Relaxed point defects in Co7Ge (Pmm2)

Each is one defect in a periodic cell, named by the atoms that it adds and removes. Nearby atoms may have rearranged, and its site needn't be the most stable one. Unless it was free, the lattice is the bulk crystal's, which may come from another functional.

One interstitial H atom (Co28Ge4H, net moment 47.9 μB), relaxed in r2SCAN with the lattice free:
33
Lattice="-4.0728 -4.9845 -4.358 4.0781 4.9845 -4.3629 4.0781 -4.9845 -4.3629" pbc="T T T"
Co 4.114 -3.753 -10.928
Co 2.072 -4.99 -10.179
Ge 2.081 -2.5 -10.173
Co 4.116 -2.492 -8.754
Co 0.035 -7.482 -8.743
Co 0.034 -4.99 -8.715
Co 0.035 -2.499 -8.743
Co 0.035 -0.006 -8.708
Co 4.112 -0.006 -8.718
Co 2.051 -6.248 -8.01
Co 2.051 -3.732 -8.01
Co 2.074 -1.225 -7.992
Co 6.15 -1.232 -7.995
H 3.097 -4.99 -7.27
Co 0.031 -6.23 -6.56
Co 0.031 -3.75 -6.56
Co 0.036 -1.242 -6.565
Co 4.107 -1.236 -6.572
Co 4.107 1.224 -6.572
Co 4.133 -3.709 -6.539
Co -2.004 -4.99 -5.808
Co 2.054 -4.99 -5.791
Ge -1.997 -2.495 -5.811
Ge 2.071 -2.495 -5.812
Co 2.066 -0.006 -5.81
Ge 2.071 2.484 -5.812
Co 0.038 -2.503 -4.391
Co 0.053 -0.006 -4.382
Co -2.005 -3.771 -3.63
Co 2.072 -3.764 -3.632
Co 2.069 -1.231 -3.634
Co 2.069 1.22 -3.634
Co 0.055 -1.287 -2.177

One interstitial B atom (BCo56Ge8, net moment 95.8 μB), relaxed in r2SCAN with the lattice free:
65
Lattice="-8.1892 -5 0.0006 -8.1892 4.9999 0.0006 0.0006 4.9999 -8.7147" pbc="T T T"
Co -12.276 2.491 -8.697
Co -16.337 4.979 -8.669
Co -12.267 4.979 -8.693
Co -8.167 4.979 -8.686
Co -4.086 4.979 -8.676
Co -12.276 7.466 -8.697
Co -10.223 1.208 -7.957
Co -6.129 1.21 -7.97
Co -14.318 3.748 -7.969
Co -10.213 3.749 -7.973
Co -2.034 3.75 -7.958
Co -6.125 3.75 -7.966
Co -10.213 6.208 -7.973
Co -6.125 6.207 -7.966
Co -12.265 3.741 -6.558
Co -12.265 6.216 -6.558
Co -8.178 1.221 -6.544
Co -8.164 3.738 -6.547
Co -4.078 3.742 -6.535
Co -8.164 6.219 -6.547
Co -4.078 6.215 -6.535
Co -8.178 8.736 -6.544
Co -10.22 -0.021 -5.793
Co -6.157 -0.021 -5.818
Ge -14.304 2.483 -5.794
Ge -10.217 2.472 -5.803
Ge -6.114 2.474 -5.795
Ge -2.028 2.486 -5.804
Co -10.214 4.979 -5.809
Co -6.122 4.979 -5.792
Co -16.33 2.496 -4.38
Co -12.268 2.47 -4.377
Co -8.141 2.461 -4.381
Co -4.079 2.487 -4.378
Co -12.365 4.979 -4.444
Co -8.173 -0.021 -4.336
Co -8.139 4.979 -4.347
Co -4.074 4.979 -4.34
Co -1.936 1.303 -3.661
Co -10.125 3.654 -3.66
Co -6.141 -1.251 -3.615
Co -10.216 -1.234 -3.616
Co -14.303 1.208 -3.614
Co -10.216 1.192 -3.616
Co -6.141 1.209 -3.615
Co -6.113 3.749 -3.615
B -3.071 -0.021 -2.91
Co -8.187 -1.261 -2.182
Co -12.266 -1.236 -2.195
Co -12.266 1.193 -2.195
Co -8.187 1.219 -2.182
Co -8.15 3.731 -2.179
Co -8.15 6.226 -2.179
Co -4.153 1.314 -2.121
Co -12.343 3.644 -2.12
Ge -10.231 -2.521 -1.428
Ge -6.146 -2.534 -1.42
Co -14.308 -0.021 -1.429
Co -10.217 -0.021 -1.428
Co -6.154 -0.021 -1.425
Co -1.945 -0.021 -1.362
Ge -10.231 2.478 -1.428
Ge -6.146 2.491 -1.42
Co -8.181 -2.524 -0.01
Co -8.181 2.481 -0.01

One interstitial F atom (Co56FGe8, net moment 98.1 μB), relaxed in r2SCAN with the lattice free:
65
Lattice="-8.2025 -5.0262 -0.0057 -8.2025 5.0262 -0.0057 -0.0062 5.0262 -8.7582" pbc="T T T"
Co -16.069 5.023 -8.754
Co -8.187 5.023 -8.76
Co -4.208 5.023 -8.742
Co -6.085 1.254 -8.002
Co -14.288 3.766 -8.007
Co -10.229 3.849 -8.037
Co -6.168 3.787 -8.023
Co -10.229 6.197 -8.037
Co -6.168 6.26 -8.023
Co -10.411 1.547 -7.834
Co -2.208 3.473 -7.828
Co -8.192 -1.241 -6.567
Co -8.192 1.234 -6.567
Co -12.262 3.778 -6.611
Co -8.207 3.779 -6.597
Co -4.148 3.801 -6.565
Co -4.148 6.245 -6.565
Co -12.262 6.268 -6.611
Co -8.207 6.267 -6.597
Co -10.245 -0.003 -5.793
Co -6.121 -0.003 -5.84
Ge -14.348 2.513 -5.834
Ge -10.239 2.516 -5.756
Ge -6.145 2.506 -5.828
Co -10.238 5.023 -5.829
Co -6.193 5.023 -5.835
Ge -2.037 2.504 -5.75
Co -12.307 -0.003 -4.373
Co -8.196 -0.003 -4.364
Co -16.374 2.517 -4.423
Co -12.316 2.508 -4.42
Co -8.171 2.503 -4.417
Co -4.113 2.512 -4.415
Co -12.281 5.023 -4.367
Co -8.205 5.023 -4.381
Co -6.144 -1.228 -3.658
Co -14.356 1.228 -3.665
Co -6.144 1.222 -3.658
Co -2.031 1.307 -3.688
Co -10.233 3.713 -3.694
Co -6.154 3.792 -3.659
Co -10.245 -1.221 -3.641
Co -10.245 1.214 -3.641
Co -12.294 -1.233 -2.245
Co -8.196 -1.241 -2.217
Co -12.294 1.227 -2.245
Co -8.196 1.235 -2.217
Co -4.158 1.289 -2.21
Co -12.36 3.731 -2.216
Co -8.194 3.778 -2.242
Co -8.194 6.268 -2.242
Co -2.234 -0.003 -1.875
Ge -10.245 -2.474 -1.468
Ge -6.178 -2.532 -1.456
Co -14.299 -0.003 -1.507
Co -10.248 -0.003 -1.478
Co -6.149 -0.003 -1.47
Ge -10.245 2.468 -1.468
Ge -6.178 2.526 -1.456
Co -12.334 2.505 -0.076
Co -4.132 2.515 -0.07
Co -8.191 -2.505 -0.021
Co -12.297 -0.003 -0.022
F -1.594 -0.003 -0.046
Co -8.191 2.499 -0.021

One interstitial N atom (Co56Ge8N, net moment 95.3 μB), relaxed in r2SCAN with the lattice free:
65
Lattice="-8.1707 -5.0008 -0.0015 -8.1707 5.0008 -0.0015 -0.0016 5.0008 -8.7118" pbc="T T T"
Co -8.147 -0.003 -8.669
Co -12.255 4.998 -8.701
Co -8.172 4.998 -8.708
Co -4.085 4.998 -8.692
Co -10.209 1.224 -7.975
Co -6.124 1.227 -7.976
Co -14.295 3.767 -7.978
Co -10.215 3.765 -7.986
Co -6.119 3.771 -7.982
Co -2.039 3.771 -7.973
Co -10.215 6.23 -7.986
Co -6.119 6.224 -7.982
Co -12.261 3.756 -6.561
Co -8.165 3.762 -6.57
Co -4.079 3.76 -6.557
Co -12.261 6.239 -6.561
Co -8.165 6.233 -6.57
Co -4.079 6.236 -6.557
Co -8.166 1.236 -6.547
Co -16.337 3.758 -6.548
Co -10.206 -0.003 -5.805
Co -6.127 -0.003 -5.803
Ge -14.295 2.493 -5.807
Ge -10.213 2.492 -5.813
Ge -6.124 2.502 -5.806
Ge -2.043 2.503 -5.812
Co -10.224 4.998 -5.843
Co -6.116 4.998 -5.817
Co -4.11 -0.003 -4.359
Co -16.322 2.523 -4.402
Co -12.264 2.489 -4.388
Co -8.152 2.472 -4.401
Co -4.094 2.506 -4.387
Co -8.118 4.998 -4.434
Co -12.254 -0.003 -4.347
Co -8.173 -0.003 -4.349
Co -2.085 1.306 -3.671
Co -10.256 3.688 -3.672
Co -10.213 -1.223 -3.632
Co -6.124 -1.23 -3.626
Co -14.277 1.229 -3.634
Co -10.213 1.217 -3.632
Co -6.124 1.224 -3.626
Co -6.106 3.766 -3.633
N -9.176 4.998 -2.914
Co -8.125 -3.691 -2.152
Co -8.172 -1.223 -2.207
Co -12.253 1.236 -2.2
Co -8.172 1.217 -2.207
Co -4.101 1.246 -2.193
Co -12.272 3.748 -2.195
Co -8.125 3.685 -2.152
Co -4.083 3.758 -2.198
Co -10.211 -0.003 -1.451
Ge -10.221 -2.481 -1.433
Ge -6.127 -2.499 -1.443
Co -14.27 -0.003 -1.441
Co -6.122 -0.003 -1.441
Co -2.086 -0.003 -1.391
Ge -10.221 2.474 -1.433
Ge -6.127 2.493 -1.443
Co -8.161 -2.493 -0.009
Co -12.263 2.5 -0.026
Co -8.161 2.487 -0.009
Co -4.092 2.495 -0.024

One interstitial He atom (Co56Ge8He, net moment 97.6 μB), relaxed in r2SCAN with the lattice free:
65
Lattice="-8.1677 -5.0185 0 -8.1677 5.0185 0 -0.0001 5.0185 -8.723" pbc="T T T"
Co -8.158 -0.001 -8.704
Co -12.241 4.995 -8.677
Co -8.158 5.018 -8.704
Co -4.074 5.04 -8.677
Co -10.185 1.238 -7.98
Co -6.116 1.224 -7.996
Co -14.298 3.779 -7.98
Co -10.185 3.779 -7.98
Co -6.116 3.793 -7.996
Co -2.032 3.793 -7.996
Co -10.199 6.242 -7.996
Co -6.13 6.257 -7.98
Co -8.138 1.237 -6.563
Co -12.241 3.804 -6.584
Co -8.138 3.779 -6.563
Co -4.074 3.769 -6.572
Co -0.009 3.779 -6.563
Co -4.073 6.231 -6.584
Co -12.241 6.267 -6.572
Co -8.177 6.256 -6.563
Co -10.197 -0.003 -5.815
Co -6.118 0.001 -5.815
Ge -14.329 2.508 -5.814
Ge -10.154 2.508 -5.814
Ge -6.103 2.508 -5.815
Ge -2.045 2.508 -5.815
Co -10.197 5.02 -5.815
Co -6.118 5.016 -5.815
Co -12.241 2.508 -4.627
Co -8.157 -0.001 -4.361
Co -4.074 0.014 -4.352
Co -8.128 2.508 -4.391
Co -4.074 2.508 -4.402
Co -8.157 5.018 -4.361
Co -4.074 5.003 -4.352
Co -8.186 7.527 -4.392
Co -10.206 -1.234 -3.63
Co -6.158 -1.214 -3.636
Co -14.325 1.212 -3.636
Co -10.157 1.212 -3.636
Co -6.109 1.232 -3.63
Co -2.038 1.232 -3.63
Co -10.157 3.805 -3.636
Co -6.109 3.785 -3.63
He -12.242 2.508 -2.96
Co -8.154 -1.243 -2.204
Co -8.161 1.241 -2.204
Co -4.074 1.316 -2.197
Co -4.074 3.701 -2.197
Co -8.161 3.775 -2.204
Co -8.154 6.26 -2.205
Co -4.074 -0.978 -2.082
Co -12.241 0.977 -2.082
Ge -10.177 -2.51 -1.432
Ge -6.115 -2.51 -1.438
Co -14.311 -0.025 -1.44
Co -10.172 -0.025 -1.44
Co -6.143 0.024 -1.441
Co -2.004 0.023 -1.44
Ge -10.201 2.508 -1.438
Ge -6.138 2.508 -1.432
Co -12.241 2.508 -0.069
Co -12.241 -2.51 -0.007
Co -8.138 -2.51 -0.026
Co -8.177 2.508 -0.026

One interstitial C atom (CCo56Ge8, net moment 95.1 μB), relaxed in r2SCAN with the lattice free:
65
Lattice="-8.1773 -4.9999 0.0031 -8.1773 4.9998 0.0031 0.0033 4.9998 -8.7067" pbc="T T T"
Co -8.164 0.01 -8.679
Co -4.086 2.523 -8.701
Co -12.274 5.01 -8.659
Co -8.155 5.01 -8.668
Co -4.078 5.01 -8.688
Co -4.086 7.497 -8.701
Co -10.207 1.243 -7.968
Co -6.123 1.241 -7.961
Co -14.3 3.78 -7.958
Co -10.214 3.783 -7.955
Co -6.128 3.782 -7.964
Co -2.03 3.778 -7.971
Co -10.214 6.237 -7.955
Co -6.128 6.239 -7.964
Co -4.079 3.775 -6.552
Co -4.079 6.245 -6.552
Co -8.159 -1.231 -6.543
Co -8.159 1.252 -6.543
Co -12.257 3.773 -6.529
Co -8.173 3.771 -6.539
Co -12.257 6.247 -6.529
Co -8.173 6.25 -6.539
Co -10.2 0.01 -5.82
Co -6.121 0.01 -5.787
Ge -14.297 2.506 -5.788
Ge -10.21 2.515 -5.793
Ge -6.119 2.514 -5.792
Ge -2.032 2.506 -5.796
Co -10.216 5.01 -5.788
Co -6.141 5.01 -5.804
Co -16.326 2.497 -4.368
Co -12.268 2.529 -4.379
Co -8.149 2.524 -4.371
Co -4.091 2.492 -4.382
Co -4.135 5.01 -4.416
Co -8.137 0.01 -4.343
Co -4.074 0.01 -4.337
Co -8.17 5.01 -4.329
Co -10.156 -1.292 -3.65
Co -6.12 -1.218 -3.611
Co -14.32 1.241 -3.616
Co -6.12 1.239 -3.611
Co -2.034 1.229 -3.617
Co -10.156 1.313 -3.65
Co -10.211 3.792 -3.614
Co -6.142 3.78 -3.619
C -11.244 0.01 -2.9
Co -8.147 -1.239 -2.178
Co -4.078 -1.207 -2.194
Co -4.078 1.228 -2.194
Co -8.147 1.26 -2.178
Co -8.175 3.77 -2.181
Co -8.175 6.251 -2.181
Co -12.306 1.314 -2.142
Co -4.128 3.707 -2.145
Ge -10.216 -2.499 -1.425
Ge -6.124 -2.485 -1.428
Co -14.329 0.01 -1.425
Co -10.153 0.01 -1.383
Co -6.126 0.01 -1.428
Co -2.036 0.01 -1.436
Ge -10.216 2.52 -1.425
Ge -6.124 2.506 -1.428
Co -8.166 -2.487 -0.013
Co -8.166 2.508 -0.013

One interstitial P atom (Co56Ge8P, net moment 94.8 μB), relaxed in r2SCAN with the lattice free:
65
Lattice="-8.2573 -5.0386 0.0339 -8.2573 5.0386 0.0338 0.0368 5.0386 -8.6809" pbc="T T T"
Co -8.183 2.531 -8.645
Co -12.329 5.035 -8.616
Co -8.224 5.035 -8.621
Co -4.064 5.035 -8.634
Co -8.183 7.54 -8.645
Co -6.125 3.796 -7.98
Co -6.125 6.275 -7.98
Co -10.258 1.222 -7.903
Co -6.144 1.218 -7.924
Co -14.401 3.814 -7.89
Co -2 3.81 -7.937
Co -10.271 3.812 -7.829
Co -10.271 6.259 -7.829
Co -8.227 -1.241 -6.484
Co -8.227 1.235 -6.484
Co -12.298 1.266 -6.514
Co -12.354 3.813 -6.458
Co -8.227 3.775 -6.531
Co -4.041 3.767 -6.548
Co -12.354 6.258 -6.458
Co -8.227 6.296 -6.531
Co -5.959 5.035 -5.896
Co -10.281 -0.003 -5.768
Co -6.143 -0.003 -5.757
Ge -14.467 2.505 -5.77
Ge -6.21 2.527 -5.804
Ge -2.04 2.526 -5.754
Ge -10.297 2.506 -5.721
Co -10.273 5.035 -5.556
Co -7.774 5.035 -4.553
Co -12.495 2.459 -4.397
Co -4.238 2.573 -4.431
Co -12.331 -0.003 -4.306
Co -8.199 -0.003 -4.302
Co -4.171 -0.003 -4.273
Co -8.242 2.54 -4.321
Co -8.242 7.531 -4.321
Co -6.2 -1.25 -3.588
Co -10.244 -1.143 -3.555
Co -10.244 1.136 -3.555
Co -6.2 1.243 -3.588
Co -6.084 3.784 -3.572
Co -14.342 1.248 -3.538
Co -2.397 1.668 -3.461
Co -10.654 3.364 -3.427
P -9.484 5.035 -3.441
Co -8.219 3.771 -2.179
Co -8.219 6.3 -2.179
Co -12.296 -1.264 -2.136
Co -4.245 -1.266 -2.081
Co -8.237 -1.239 -2.14
Co -8.237 1.233 -2.14
Co -12.296 1.258 -2.136
Co -4.245 1.259 -2.082
Ge -6.222 -2.593 -1.402
Co -14.378 -0.003 -1.393
Co -6.234 -0.003 -1.419
Co -2.15 -0.003 -1.441
Ge -6.222 2.586 -1.402
Ge -10.265 -2.505 -1.271
Co -10.288 -0.003 -1.334
Ge -10.265 2.499 -1.271
Co -12.381 -2.5 0.042
Co -12.381 2.493 0.042
Co -8.241 5.035 0.02

One interstitial Cl atom (ClCo56Ge8, net moment 97.4 μB), relaxed in r2SCAN with the lattice free:
65
Lattice="-8.211 -5.0655 -0.0035 -8.211 5.0656 -0.0035 -0.0037 5.0655 -8.7826" pbc="T T T"
Co -16.01 5.062 -8.776
Co -4.169 5.062 -8.759
Cl -1.671 5.062 -8.775
Co -6.157 3.825 -8.05
Co -10.215 3.922 -8.063
Co -10.215 6.203 -8.063
Co -6.157 6.3 -8.05
Co -6.059 1.269 -8.012
Co -14.27 3.79 -8.015
Co -10.483 1.693 -7.799
Co -2.272 3.366 -7.796
Co -8.195 -1.253 -6.586
Co -8.195 1.247 -6.586
Co -12.244 3.805 -6.622
Co -8.208 3.812 -6.618
Co -12.244 6.32 -6.622
Co -8.208 6.313 -6.618
Co -4.182 3.831 -6.547
Co -4.182 6.294 -6.547
Co -6.107 -0.003 -5.858
Co -10.264 -0.003 -5.812
Ge -14.366 2.548 -5.848
Ge -6.155 2.511 -5.844
Co -10.232 5.062 -5.834
Co -6.209 5.062 -5.846
Ge -10.235 2.534 -5.731
Ge -2.024 2.526 -5.727
Co -12.314 -0.003 -4.365
Co -8.212 -0.003 -4.379
Co -16.371 2.545 -4.43
Co -12.338 2.523 -4.427
Co -8.16 2.515 -4.426
Co -4.127 2.536 -4.424
Co -12.264 5.062 -4.362
Co -8.218 5.062 -4.388
Co -10.248 -1.214 -3.654
Co -6.144 -1.227 -3.67
Co -14.375 1.236 -3.68
Co -10.248 1.208 -3.654
Co -6.144 1.22 -3.67
Co -2.012 1.352 -3.719
Co -10.223 3.707 -3.723
Co -6.164 3.823 -3.677
Co -12.309 -1.236 -2.254
Co -12.309 1.229 -2.254
Co -8.197 -1.249 -2.217
Co -8.197 1.243 -2.217
Co -4.19 1.336 -2.218
Co -12.401 3.723 -2.222
Co -8.211 3.812 -2.25
Co -8.211 6.313 -2.25
Co -2.309 -0.003 -1.994
Ge -6.204 -2.565 -1.461
Ge -10.266 -2.468 -1.486
Co -14.295 -0.003 -1.533
Co -10.253 -0.003 -1.499
Co -6.13 -0.003 -1.472
Ge -10.266 2.462 -1.486
Ge -6.204 2.558 -1.461
Co -12.373 2.506 -0.088
Co -4.162 2.553 -0.085
Co -8.199 -2.522 -0.009
Co -12.31 -0.003 -0.023
Co -8.165 -0.003 -0.005
Co -8.199 2.515 -0.009
